Relaxed surfaces of Y2W3O12 (Pbcn)

Miller indices refer to the conventional cell with roughly a = 14.5 Å, b = 10.3 Å, c = 10.4 Å. A slab's termination, or an adsorbate's site, needn't be the most stable one. Unless it was free, the lattice is the bulk crystal's, which may come from another functional.

A (100) slab with H2O added as an adsorbate (2 H, 49 O, 12 W and 8 Y atoms), relaxed in r2SCAN with the first 20 atoms held:
71
Lattice="10.0504 0 0 0 10.1581 0 0 0 28.9557" pbc="T T F"
O 6.838 4.733 6.395
O 3.195 9.813 6.394
O 6.428 2.105 7.467
O 3.609 7.187 7.473
W 6.058 3.861 7.643
O 4.276 4.156 7.578
W 3.98 8.944 7.642
O 5.762 9.238 7.569
Y 7.408 0.322 8.238
Y 2.633 5.402 8.24
O 9.256 1.605 8.464
O 0.784 6.687 8.471
O 1.232 3.688 8.574
O 8.805 8.766 8.582
O 6.69 4.429 9.227
O 3.356 9.518 9.227
W 0.25 2.558 9.535
W 9.791 7.64 9.542
O 6.853 0.584 10.318
O 3.19 5.658 10.322
O 1.315 1.471 10.446
O 8.73 6.551 10.456
O 9.281 3.463 10.674
O 0.762 8.547 10.677
Y 7.537 4.805 11.228
Y 2.509 9.888 11.22
O 4.343 0.974 11.712
O 5.695 6.041 11.723
W 6.096 1.201 11.816
W 3.943 6.281 11.819
O 6.48 2.923 11.985
O 3.569 8.007 11.975
O 6.727 0.286 13.192
O 3.296 5.385 13.2
O 1.702 0.312 13.251
O 8.333 5.359 13.27
O 1.422 2.93 14.493
O 8.572 7.981 14.51
W 1.05 1.202 14.633
O 9.35 0.959 14.721
W 8.948 6.253 14.67
O 0.652 6.02 14.798
Y 2.506 4.801 15.237
Y 7.525 9.869 15.226
O 4.251 3.437 15.733
O 5.74 8.587 15.776
O 6.365 1.482 15.982
O 3.714 6.537 15.999
O 1.793 0.568 16.131
O 8.172 5.629 16.145
W 5.266 2.541 16.881
W 4.755 7.643 16.913
O 8.351 9.512 17.247
O 1.765 4.416 17.28
O 4.229 1.561 17.935
O 6.21 3.67 17.877
O 3.749 8.734 17.897
O 5.832 6.717 17.966
Y 2.377 0.306 18.196
Y 7.621 5.352 18.279
W 1.047 3.832 18.819
O 9.309 4.044 18.761
W 8.996 8.92 18.814
O 0.717 9.256 18.9
O 1.463 2.092 19.043
O 8.696 7.153 18.961
O 1.683 4.74 20.128
O 8.189 9.723 20.1
O 7.208 5.299 20.662
H 7.649 6.039 21.096
H 7.427 4.512 21.17

A (100) slab with H2O added as an adsorbate (2 H, 49 O, 12 W and 8 Y atoms), relaxed in r2SCAN with the first 20 atoms held:
71
Lattice="10.0504 0 0 0 10.1581 0 0 0 28.9557" pbc="T T F"
O 6.838 4.733 6.395
O 3.195 9.813 6.394
O 6.428 2.105 7.467
O 3.609 7.187 7.473
W 6.058 3.861 7.643
O 4.276 4.156 7.578
W 3.98 8.944 7.642
O 5.762 9.238 7.569
Y 7.408 0.322 8.238
Y 2.633 5.402 8.24
O 9.256 1.605 8.464
O 0.784 6.687 8.471
O 1.232 3.688 8.574
O 8.805 8.766 8.582
O 6.69 4.429 9.227
O 3.356 9.518 9.227
W 0.25 2.558 9.535
W 9.791 7.64 9.542
O 6.853 0.584 10.318
O 3.19 5.658 10.322
O 1.315 1.472 10.446
O 8.731 6.551 10.457
O 9.282 3.463 10.674
O 0.762 8.547 10.677
Y 7.538 4.806 11.229
Y 2.508 9.888 11.219
O 4.342 0.974 11.712
O 5.699 6.047 11.716
W 6.095 1.204 11.814
W 3.946 6.283 11.816
O 6.477 2.926 11.982
O 3.568 8.008 11.975
O 1.697 0.314 13.249
O 6.727 0.293 13.193
O 3.305 5.382 13.196
O 8.329 5.362 13.274
O 1.428 2.931 14.493
O 8.587 7.994 14.488
W 1.05 1.205 14.632
O 9.349 0.968 14.726
W 8.954 6.265 14.663
O 0.657 6.02 14.791
Y 2.513 4.803 15.231
Y 7.527 9.87 15.223
O 4.271 3.449 15.729
O 5.737 8.593 15.753
O 6.371 1.479 15.997
O 3.701 6.556 15.982
O 1.794 0.568 16.129
O 8.18 5.666 16.15
W 5.272 2.548 16.886
W 4.751 7.654 16.893
O 8.345 9.468 17.24
O 1.799 4.416 17.281
O 4.22 1.576 17.933
O 6.216 3.673 17.886
O 5.826 6.719 17.941
O 3.756 8.749 17.886
Y 2.373 0.308 18.194
Y 7.617 5.371 18.278
O 9.32 4.065 18.718
W 1.053 3.837 18.808
W 8.992 8.921 18.822
O 0.717 9.24 18.883
O 1.451 2.092 19.037
O 8.663 7.163 19.033
O 1.674 4.74 20.128
O 8.208 9.785 20.081
O 7.185 5.253 20.649
H 7.733 5.904 21.102
H 7.247 4.437 21.153

A (100) slab with NH3 added as an adsorbate (3 H, 1 N, 48 O, 12 W and 8 Y atoms), relaxed in r2SCAN with the first 20 atoms held:
72
Lattice="10.0504 0 0 0 10.1581 0 0 0 28.9557" pbc="T T F"
O 6.838 4.733 6.395
O 3.195 9.813 6.394
O 6.428 2.105 7.467
O 3.609 7.187 7.473
W 6.058 3.861 7.643
O 4.276 4.156 7.578
W 3.98 8.944 7.642
O 5.762 9.238 7.569
Y 7.408 0.322 8.238
Y 2.633 5.402 8.24
O 9.256 1.605 8.464
O 0.784 6.687 8.471
O 1.232 3.688 8.574
O 8.805 8.766 8.582
O 6.69 4.429 9.227
O 3.356 9.518 9.227
W 0.25 2.558 9.535
W 9.791 7.64 9.542
O 6.853 0.584 10.318
O 3.19 5.658 10.322
O 1.315 1.472 10.446
O 8.733 6.551 10.46
O 9.282 3.463 10.675
O 0.763 8.548 10.675
Y 7.539 4.805 11.231
Y 2.508 9.889 11.218
O 4.342 0.975 11.713
O 5.7 6.049 11.712
W 6.095 1.201 11.815
W 3.948 6.286 11.814
O 6.479 2.923 11.985
O 3.573 8.011 11.971
O 1.694 0.307 13.247
O 6.727 0.284 13.189
O 3.308 5.39 13.198
O 8.302 5.352 13.288
O 1.427 2.933 14.468
O 8.562 7.978 14.518
W 1.048 1.209 14.624
O 9.347 0.967 14.719
W 8.937 6.249 14.679
O 0.644 6.02 14.776
Y 2.496 4.81 15.223
Y 7.522 9.868 15.223
O 4.254 3.474 15.747
O 5.756 8.559 15.787
O 6.321 1.461 15.96
O 3.679 6.555 16.014
O 1.799 0.584 16.123
O 8.19 5.633 16.172
W 5.271 2.555 16.876
W 4.746 7.641 16.923
O 1.7 4.401 17.241
O 8.361 9.561 17.243
O 6.268 3.66 17.843
O 3.763 8.761 17.902
O 4.223 1.609 17.955
O 5.796 6.691 17.984
Y 2.377 0.329 18.188
Y 7.641 5.38 18.331
W 1.095 3.867 18.843
W 8.994 8.977 18.819
O 9.373 4.188 18.95
O 0.725 9.272 18.895
O 1.435 2.107 19.032
O 8.645 7.222 18.983
O 1.931 4.733 20.069
O 8.206 9.821 20.089
H 5.599 5.132 20.522
N 6.61 5.201 20.598
H 6.921 4.404 21.142
H 6.806 6.031 21.15

A (100) slab with NH3 added as an adsorbate (3 H, 1 N, 48 O, 12 W and 8 Y atoms), relaxed in r2SCAN with the first 20 atoms held:
72
Lattice="10.0504 0 0 0 10.1581 0 0 0 28.9557" pbc="T T F"
O 6.838 4.733 6.395
O 3.195 9.813 6.394
O 6.428 2.105 7.467
O 3.609 7.187 7.473
W 6.058 3.861 7.643
O 4.276 4.156 7.578
W 3.98 8.944 7.642
O 5.762 9.238 7.569
Y 7.408 0.322 8.238
Y 2.633 5.402 8.24
O 9.256 1.605 8.464
O 0.784 6.687 8.471
O 1.232 3.688 8.574
O 8.805 8.766 8.582
O 6.69 4.429 9.227
O 3.356 9.518 9.227
W 0.25 2.558 9.535
W 9.791 7.64 9.542
O 6.853 0.584 10.318
O 3.19 5.658 10.322
O 1.316 1.472 10.446
O 8.734 6.551 10.46
O 9.283 3.463 10.675
O 0.763 8.548 10.675
Y 7.539 4.806 11.232
Y 2.509 9.889 11.218
O 4.342 0.975 11.713
O 5.701 6.051 11.709
W 6.096 1.202 11.815
W 3.949 6.286 11.813
O 6.479 2.924 11.985
O 3.572 8.011 11.972
O 1.691 0.308 13.246
O 6.728 0.285 13.189
O 3.312 5.389 13.199
O 8.299 5.356 13.29
O 1.433 2.933 14.469
O 8.571 7.986 14.512
W 1.049 1.21 14.624
O 9.347 0.974 14.72
W 8.94 6.255 14.677
O 0.646 6.019 14.772
Y 2.499 4.812 15.223
Y 7.524 9.869 15.223
O 4.264 3.486 15.751
O 5.767 8.55 15.788
O 6.312 1.455 15.964
O 3.671 6.565 16.012
O 1.8 0.582 16.122
O 8.194 5.649 16.174
W 5.275 2.56 16.881
W 4.747 7.642 16.923
O 1.709 4.401 17.243
O 8.363 9.566 17.244
O 6.285 3.657 17.844
O 3.772 8.772 17.899
O 4.218 1.625 17.962
O 5.786 6.683 17.987
Y 2.378 0.333 18.187
Y 7.642 5.391 18.331
W 1.098 3.869 18.843
W 8.995 8.988 18.822
O 9.38 4.206 18.949
O 0.729 9.267 18.889
O 1.422 2.105 19.029
O 8.627 7.238 19.001
O 1.94 4.724 20.072
O 8.222 9.853 20.087
H 5.619 5.13 20.541
N 6.633 5.151 20.601
H 6.918 4.3 21.074
H 6.878 5.925 21.211

A (100) slab with H added as an adsorbate (1 H, 48 O, 12 W and 8 Y atoms, net moment 1 μB), relaxed in r2SCAN with the first 20 atoms held:
69
Lattice="10.0504 0 0 0 10.1581 0 0 0 28.9557" pbc="T T F"
O 6.838 4.733 6.395
O 3.195 9.813 6.394
O 6.428 2.105 7.467
O 3.609 7.187 7.473
W 6.058 3.861 7.643
O 4.276 4.156 7.578
W 3.98 8.944 7.642
O 5.762 9.238 7.569
Y 7.408 0.322 8.238
Y 2.633 5.402 8.24
O 9.256 1.605 8.464
O 0.784 6.687 8.471
O 1.232 3.688 8.574
O 8.805 8.766 8.582
O 6.69 4.429 9.227
O 3.356 9.518 9.227
W 0.25 2.558 9.535
W 9.791 7.64 9.542
O 6.853 0.584 10.318
O 3.19 5.658 10.322
O 8.723 6.552 10.445
O 1.311 1.471 10.451
O 9.279 3.464 10.67
O 0.76 8.544 10.683
Y 7.537 4.81 11.221
Y 2.505 9.888 11.222
O 4.332 0.989 11.694
O 5.693 6.038 11.729
W 6.085 1.214 11.805
W 3.941 6.281 11.821
O 6.471 2.936 11.975
O 3.575 8.009 11.969
O 6.702 0.309 13.192
O 3.296 5.401 13.216
O 8.404 5.411 13.216
O 1.717 0.284 13.273
O 1.475 2.903 14.5
O 8.583 8.003 14.524
W 1.062 1.186 14.647
W 8.986 6.28 14.642
O 9.355 0.975 14.7
O 0.689 6.062 14.796
Y 7.507 9.905 15.227
Y 2.52 4.8 15.257
O 4.279 3.491 15.791
O 5.763 8.542 15.775
O 6.333 1.489 16.041
O 8.186 5.582 16.078
O 3.723 6.511 16.126
O 1.764 0.529 16.161
W 5.27 2.58 16.95
W 4.803 7.643 16.967
O 1.625 4.303 17.219
O 8.372 9.58 17.203
O 6.246 3.716 17.907
O 3.826 8.781 17.927
O 4.175 1.616 17.975
O 5.901 6.746 18.034
Y 2.358 0.289 18.226
Y 7.746 5.445 18.199
O 8.968 7.138 18.73
W 9.144 8.987 18.714
W 1.013 3.788 18.826
O 9.282 4.054 18.885
O 1.087 8.692 18.968
O 1.414 2.041 19.09
H 1.324 7.772 19.175
O 1.772 4.758 20.019
O 8.503 9.74 20.106

A (100) slab with H added as an adsorbate (1 H, 48 O, 12 W and 8 Y atoms, net moment 1 μB), relaxed in r2SCAN with the first 20 atoms held:
69
Lattice="10.0504 0 0 0 10.1581 0 0 0 28.9557" pbc="T T F"
O 6.838 4.733 6.395
O 3.195 9.813 6.394
O 6.428 2.105 7.467
O 3.609 7.187 7.473
W 6.058 3.861 7.643
O 4.276 4.156 7.578
W 3.98 8.944 7.642
O 5.762 9.238 7.569
Y 7.408 0.322 8.238
Y 2.633 5.402 8.24
O 9.256 1.605 8.464
O 0.784 6.687 8.471
O 1.232 3.688 8.574
O 8.805 8.766 8.582
O 6.69 4.429 9.227
O 3.356 9.518 9.227
W 0.25 2.558 9.535
W 9.791 7.64 9.542
O 6.853 0.584 10.318
O 3.19 5.658 10.322
O 1.32 1.472 10.44
O 8.733 6.549 10.457
O 9.283 3.461 10.678
O 0.764 8.547 10.676
Y 7.536 4.803 11.22
Y 2.51 9.889 11.222
O 4.354 0.952 11.74
O 5.708 6.066 11.693
W 6.107 1.198 11.826
W 3.955 6.286 11.809
O 6.472 2.927 11.98
O 3.562 8.006 11.981
O 1.656 0.333 13.23
O 6.757 0.314 13.212
O 3.341 5.368 13.19
O 8.309 5.395 13.261
O 1.422 2.972 14.438
O 8.581 8.042 14.439
W 1.055 1.247 14.618
W 8.965 6.321 14.618
O 0.668 6.085 14.689
O 9.359 1.003 14.788
Y 2.492 4.839 15.208
Y 7.537 9.891 15.276
O 4.238 3.51 15.83
O 5.761 8.575 15.784
O 3.599 6.656 15.926
O 6.324 1.488 16.025
O 1.869 0.647 16.092
O 8.23 5.719 16.134
W 5.269 2.58 16.942
W 4.692 7.674 16.881
O 1.612 4.513 17.201
O 8.372 9.438 17.26
O 6.269 3.678 17.918
O 5.683 6.631 17.914
O 3.746 8.809 17.877
O 4.243 1.627 18.03
Y 2.354 0.384 18.181
Y 7.602 5.457 18.188
W 1.001 3.943 18.79
O 0.687 9.373 18.823
O 9.265 4.216 18.873
W 8.977 8.953 18.892
O 1.4 2.194 18.968
O 8.365 7.257 19.069
O 1.778 4.829 20.034
O 8.573 9.575 20.637
H 8.036 0.199 20.783

A (100) slab with H added as an adsorbate (1 H, 48 O, 12 W and 8 Y atoms, net moment 1 μB), relaxed in r2SCAN with the first 20 atoms held:
69
Lattice="10.0504 0 0 0 10.1581 0 0 0 28.9557" pbc="T T F"
O 6.838 4.733 6.395
O 3.195 9.813 6.394
O 6.428 2.105 7.467
O 3.609 7.187 7.473
W 6.058 3.861 7.643
O 4.276 4.156 7.578
W 3.98 8.944 7.642
O 5.762 9.238 7.569
Y 7.408 0.322 8.238
Y 2.633 5.402 8.24
O 9.256 1.605 8.464
O 0.784 6.687 8.471
O 1.232 3.688 8.574
O 8.805 8.766 8.582
O 6.69 4.429 9.227
O 3.356 9.518 9.227
W 0.25 2.558 9.535
W 9.791 7.64 9.542
O 6.853 0.584 10.318
O 3.19 5.658 10.322
O 8.726 6.551 10.449
O 1.311 1.472 10.452
O 9.28 3.464 10.671
O 0.762 8.544 10.681
Y 7.539 4.804 11.218
Y 2.504 9.89 11.224
O 4.332 0.991 11.693
O 5.703 6.046 11.718
W 6.086 1.21 11.808
W 3.951 6.286 11.813
O 6.476 2.932 11.981
O 3.58 8.012 11.967
O 6.695 0.301 13.196
O 3.311 5.398 13.205
O 8.408 5.376 13.224
O 1.713 0.281 13.274
O 1.437 2.927 14.439
O 8.622 8.019 14.401
W 1.041 1.208 14.624
W 8.998 6.301 14.609
O 9.335 0.991 14.672
O 0.694 6.055 14.793
Y 2.528 4.773 15.224
Y 7.533 9.874 15.22
O 4.251 3.39 15.716
O 5.806 8.488 15.766
O 6.334 1.424 16.073
O 8.17 5.709 16.082
O 3.766 6.457 16.09
O 1.737 0.604 16.157
W 5.235 2.531 16.921
W 4.809 7.612 16.945
O 8.479 9.44 17.137
O 1.679 4.249 17.199
O 6.18 3.724 17.859
O 3.803 8.76 17.853
O 4.154 1.598 17.968
Y 7.667 5.372 18.143
O 5.891 6.739 18.057
Y 2.301 0.222 18.222
O 9.157 3.807 18.501
W 0.89 3.711 18.714
W 9.003 8.666 18.679
O 0.769 8.995 18.814
O 1.4 2.028 19.103
O 9.275 6.699 19.101
H 0.033 6.404 19.57
O 1.313 4.819 19.967
O 8.029 9.224 19.966

A (100) slab with H added as an adsorbate (1 H, 48 O, 12 W and 8 Y atoms, net moment 1 μB), relaxed in r2SCAN with the first 20 atoms held:
69
Lattice="10.0504 0 0 0 10.1581 0 0 0 28.9557" pbc="T T F"
O 6.838 4.733 6.395
O 3.195 9.813 6.394
O 6.428 2.105 7.467
O 3.609 7.187 7.473
W 6.058 3.861 7.643
O 4.276 4.156 7.578
W 3.98 8.944 7.642
O 5.762 9.238 7.569
Y 7.408 0.322 8.238
Y 2.633 5.402 8.24
O 9.256 1.605 8.464
O 0.784 6.687 8.471
O 1.232 3.688 8.574
O 8.805 8.766 8.582
O 6.69 4.429 9.227
O 3.356 9.518 9.227
W 0.25 2.558 9.535
W 9.791 7.64 9.542
O 6.853 0.584 10.318
O 3.19 5.658 10.322
O 1.322 1.472 10.437
O 8.734 6.549 10.457
O 9.283 3.46 10.679
O 0.764 8.547 10.675
Y 7.537 4.804 11.22
Y 2.51 9.888 11.221
O 4.357 0.946 11.746
O 5.709 6.068 11.689
W 6.11 1.198 11.827
W 3.956 6.285 11.809
O 6.47 2.928 11.978
O 3.56 8.005 11.983
O 1.644 0.335 13.221
O 6.77 0.318 13.212
O 3.346 5.364 13.19
O 8.298 5.396 13.266
O 1.431 2.967 14.444
O 8.588 8.039 14.449
W 1.063 1.241 14.622
W 8.967 6.316 14.621
O 0.669 6.075 14.68
O 9.37 0.997 14.815
Y 2.495 4.84 15.209
Y 7.536 9.89 15.276
O 4.257 3.535 15.837
O 5.765 8.559 15.766
O 3.578 6.671 15.922
O 6.309 1.48 16.02
O 1.902 0.633 16.078
O 8.244 5.713 16.142
W 5.273 2.585 16.944
W 4.697 7.667 16.871
O 1.621 4.5 17.202
O 8.342 9.439 17.274
O 6.293 3.662 17.924
O 5.681 6.603 17.887
O 3.778 8.809 17.884
O 4.232 1.643 18.027
Y 2.364 0.367 18.173
Y 7.609 5.451 18.195
W 1.011 3.923 18.789
O 0.694 9.328 18.764
O 1.378 2.166 18.948
O 9.281 4.229 18.887
W 8.979 8.947 18.889
O 8.341 7.264 19.086
O 1.812 4.78 20.037
O 8.653 9.584 20.646
H 8.119 0.2 20.83

A (211) slab (144 O, 36 W and 24 Y atoms), relaxed in r2SCAN with the first 114 atoms held:
204
Lattice="14.2897 0 0 -0.1523 20.0396 0 0 0 32.3295" pbc="T T F"
O 12.557 17.889 11.813
O 1.838 7.062 12.043
O 0.563 9.651 12.054
O 5.723 11.64 12.095
W 5.543 13.404 12.191
O 6.097 1.41 12.301
W 12.666 16.181 12.279
O 8.321 3.275 12.379
O 12.499 7.667 12.436
O 9.679 12.792 12.406
W 12.379 5.9 12.536
W 2.009 8.749 12.553
O 7.997 6.351 12.742
O 2.758 16.379 12.734
O 4.634 18.58 12.659
O 11.879 10.927 12.796
O 12.253 0.697 13.002
O 1.954 4.109 13.084
O 6.145 8.524 13.161
W 7.289 2.206 13.35
O 1.743 13.503 13.275
O 8.917 15.668 13.433
W 10.687 11.962 13.609
W 3.603 17.591 13.711
O 5.373 13.885 13.888
W 7.153 7.308 13.97
O 12.546 16.05 14.045
O 8.297 0.989 14.159
O 12.488 5.405 14.236
O 2.189 8.816 14.318
O 2.411 18.626 14.525
O 6.445 3.163 14.579
O 11.531 13.175 14.586
O 9.655 10.973 14.661
W 12.433 0.764 14.768
W 2.063 3.614 14.784
O 1.943 1.846 14.885
O 6.121 6.239 14.942
O 4.61 16.761 14.914
O 8.345 8.103 15.019
W 1.624 13.372 15.041
W 8.747 16.149 15.129
O 8.566 17.913 15.226
O 12.604 2.452 15.278
O 13.727 19.903 15.267
O 11.002 0.057 15.542
O 3.608 4.154 15.466
O 1.733 11.664 15.507
O 0.078 14.045 15.593
O 0.733 4.337 15.71
O 2.954 14.286 15.78
O 7.315 15.363 15.823
Y 5.141 14.824 15.937
Y 12.297 14.831 15.929
O 10.192 15.635 16.022
Y 1.541 19.981 16.072
Y 8.675 19.974 16.079
Y 5.68 4.478 16.258
Y 12.835 4.485 16.25
O 11.318 8.824 16.308
Y 2.08 9.635 16.393
Y 9.214 9.628 16.4
O 14.196 9.096 16.507
O 4.267 10.173 16.55
O 6.64 0.082 16.62
O 7.143 10.414 16.737
O 10.662 4.362 16.787
O 5.488 12.795 16.823
O 3.765 0.265 16.864
O 9.059 1.967 17.052
O 7.784 4.556 17.063
O 12.944 6.546 17.104
W 12.764 8.31 17.201
W 5.597 11.087 17.289
O 13.166 16.356 17.311
O 5.43 2.573 17.445
O 2.611 7.698 17.415
O 1.1 18.22 17.388
W 5.311 0.806 17.545
W 9.23 3.655 17.562
O 9.979 11.284 17.743
O 11.855 13.486 17.668
O 0.928 1.257 17.751
O 4.81 5.833 17.805
O 5.032 15.643 18.011
O 9.022 19.054 18.093
O 13.366 3.43 18.17
O 8.964 8.409 18.285
O 1.848 10.573 18.442
W 0.068 17.151 18.359
W 3.618 6.868 18.618
W 10.824 12.497 18.72
O 12.594 8.791 18.897
W 0.084 2.213 18.98
O 5.478 10.956 19.054
O 5.42 0.311 19.245
O 1.076 15.935 19.168
O 9.41 3.722 19.327
O 9.632 13.532 19.534
O 4.463 8.08 19.596
O 13.514 18.108 19.588
O 2.587 5.879 19.67
W 5.212 15.71 19.777
W 9.131 18.559 19.793
O 11.831 11.667 19.923
O 9.012 16.792 19.894
O 13.342 1.145 19.951
O 1.276 3.009 20.028
W 8.845 8.278 20.05
W 1.678 11.055 20.138
O 1.498 12.819 20.235
O 6.658 14.808 20.276
O 5.383 17.397 20.287
O 8.954 6.57 20.516
O 9.844 1.706 7.397
O 13.495 12.706 7.924
O 5.242 5.828 7.999
O 8.996 9.2 8.113
O 1.626 1.042 8.222
O 8.788 18.303 8.249
W 9.757 1.846 9.097
O 14.182 10.305 9.425
W 14.023 12.1 9.439
O 9.261 3.524 9.541
O 8.587 0.634 9.733
W 5.161 5.995 9.695
O 11.392 1.473 9.798
W 9.148 8.769 9.757
W 1.658 1.124 9.923
O 9.001 6.989 9.897
W 8.595 18.449 9.932
O 5.297 7.752 10.113
O 1.156 13.099 10.088
O 3.562 5.346 10.265
O 10.783 9.287 10.341
O 1.569 2.865 10.39
O 6.525 5.103 10.442
O 6.807 18.766 10.407
O 0.193 0.261 10.534
O 3.248 0.38 10.467
O 8.652 16.69 10.478
O 12.685 12.122 10.608
O 7.782 9.553 10.672
O 10.171 18.967 10.699
Y 8.72 5.072 10.949
Y 5.174 19.901 11.025
Y 12.124 19.935 10.958
Y 1.621 4.94 11.134
Y 12.75 9.793 11.148
Y 5.689 9.506 11.309
O 4.097 13.951 11.3
Y 1.925 14.553 11.428
Y 9.128 14.861 11.447
O 6.994 14.146 11.488
O 11.324 15.287 11.536
O 13.733 5.215 11.575
O -0.059 15.533 11.709
O 3.458 9.471 11.807
O 10.834 5.361 11.859
O 3.763 14.988 20.522
O 10.677 19.098 20.471
O 7.28 8.926 20.621
O 10.187 9.172 20.793
O 0.227 10.313 20.841
O 7.778 19.244 20.755
Y 12.383 9.598 20.883
Y 5.296 9.906 20.902
O 3.124 10.508 21.03
Y 1.532 14.953 21.021
Y 8.761 14.666 21.181
Y 5.6 19.519 21.195
Y 2.047 4.558 21.305
Y 9.386 4.524 21.371
Y 12.791 19.387 21.381
O 11.34 5.492 21.63
O 8.826 12.337 21.722
O 13.728 14.906 21.657
O 7.181 4.159 21.796
O 5.805 1.555 21.94
O 4.126 4.04 21.862
O 0.414 5.693 21.923
O 12.859 7.769 21.851
O 0.696 19.356 21.887
O 10.727 15.172 21.988
O 3.659 19.113 22.064
O 6.065 11.36 22.241
O 1.924 16.707 22.216
W 5.715 3.295 22.407
W 12.916 6.01 22.397
O 12.51 17.47 22.432
O 10.271 2.946 22.531
O 13.076 3.786 22.596
W 12.362 15.69 22.573
W 2.06 18.464 22.635
O 12.402 0.896 22.788
W 7.488 12.359 22.891
O 7.329 14.154 22.904
W 11.906 2.573 23.233
O 5.747 3.377 24.108
O 12.723 6.156 24.08
O 12.515 15.259 24.217
O 1.979 18.631 24.331
O 8.015 11.753 24.406
O 11.82 2.713 24.932

A (010) slab (96 O, 24 W and 16 Y atoms), relaxed in r2SCAN:
136
Lattice="10.1581 0 0 0 14.0503 0 0 0 36.9454" pbc="T T F"
O 1.597 5.986 7.647
O 3.482 8.065 7.647
O 4.113 1.99 7.879
O 0.966 12.06 7.879
W 2.54 7.025 8.641
W 4.062 1.912 9.578
W 1.017 12.138 9.578
O 3.679 6.007 9.691
O 1.4 8.044 9.691
O 4.684 0.296 10.11
O 2.357 2.11 10.146
O 2.722 11.94 10.146
O 0.395 13.754 10.11
O 5.091 3.225 10.266
O 10.146 10.825 10.266
Y 5.151 5.292 10.965
Y 10.087 8.758 10.965
Y 0.464 1.63 11.085
Y 4.615 12.421 11.085
O 9.859 3.698 11.437
O 5.378 10.352 11.437
O 9.604 6.592 11.541
O 5.633 7.458 11.541
O 7.274 4.963 11.826
O 7.963 9.087 11.826
O 8.708 0.965 12.132
O 6.529 13.085 12.132
W 9.004 5.068 12.199
W 6.233 8.982 12.199
O 4.065 4.941 12.83
O 1.014 9.109 12.83
O 1.531 1.05 12.911
O 3.548 13 12.911
W 7.619 0 13.142
W 2.54 0 13.93
O 9.284 5.059 13.963
O 5.953 8.991 13.963
O 6.666 1.091 14.178
O 8.571 12.959 14.178
W 3.891 4.989 14.595
W 1.188 9.061 14.595
O 3.575 1.009 14.944
O 1.504 13.041 14.944
O 2.189 4.714 14.997
O 2.89 9.337 14.997
O 4.402 6.574 15.194
O 0.677 7.476 15.194
O 4.922 3.741 15.318
O 0.157 10.309 15.318
Y 0.243 5.382 15.909
Y 4.836 8.668 15.909
Y 5.45 1.68 15.978
Y 9.787 12.37 15.978
O 9.995 3.294 16.559
O 5.242 10.756 16.559
O 9.515 0.445 16.677
O 5.722 13.605 16.677
O 7.319 2.282 17.052
O 7.918 11.769 17.052
O 8.683 6.048 17.189
O 6.554 8.002 17.189
W 9.049 2.017 17.347
W 6.188 12.033 17.347
O 1.563 5.961 17.689
O 3.516 8.089 17.689
O 4.28 2.032 17.856
O 0.799 12.018 17.856
W 7.619 7.025 18.227
W 2.54 7.025 18.719
O 9.359 2.032 19.089
O 5.878 12.018 19.089
O 6.642 5.961 19.256
O 8.595 8.089 19.256
W 3.97 2.017 19.599
W 1.109 12.033 19.599
O 3.604 6.048 19.756
O 1.475 8.002 19.756
O 2.24 2.282 19.893
O 2.839 11.769 19.893
O 4.436 0.445 20.268
O 0.643 13.605 20.268
O 4.916 3.294 20.386
O 0.163 10.756 20.386
Y 0.371 1.68 20.967
Y 5.322 5.382 21.037
Y 9.915 8.668 21.037
Y 4.708 12.37 20.967
O 10.001 3.741 21.627
O 5.236 10.309 21.627
O 9.481 6.574 21.751
O 5.756 7.476 21.751
O 7.268 4.714 21.948
O 7.969 9.337 21.948
O 8.654 1.009 22.002
O 6.583 13.041 22.002
W 8.97 4.989 22.351
W 6.267 9.061 22.351
O 1.587 1.091 22.767
O 3.492 12.959 22.767
W 7.619 0 23.015
O 4.205 5.059 22.982
O 0.874 8.991 22.982
W 2.54 0 23.804
O 6.61 1.05 24.034
O 8.627 13 24.034
O 9.144 4.941 24.116
O 6.093 9.109 24.116
W 3.925 5.068 24.747
W 1.154 8.982 24.747
O 3.629 0.965 24.813
O 1.45 13.085 24.813
O 2.195 4.963 25.119
O 2.884 9.087 25.119
O 4.525 6.592 25.405
O 0.554 7.458 25.405
O 4.78 3.698 25.508
O 0.299 10.352 25.508
Y 5.543 1.63 25.86
Y 9.694 12.421 25.86
Y 0.072 5.292 25.98
Y 5.008 8.758 25.98
O 0.012 3.225 26.679
O 5.067 10.825 26.679
O 9.763 0.296 26.836
O 7.436 2.11 26.799
O 7.801 11.94 26.799
O 5.474 13.754 26.836
O 8.758 6.007 27.255
O 6.479 8.044 27.255
W 9.141 1.912 27.368
W 6.096 12.138 27.368
W 7.619 7.025 28.304
O 9.192 1.99 29.067
O 6.045 12.06 29.067
O 6.676 5.986 29.298
O 8.561 8.065 29.298
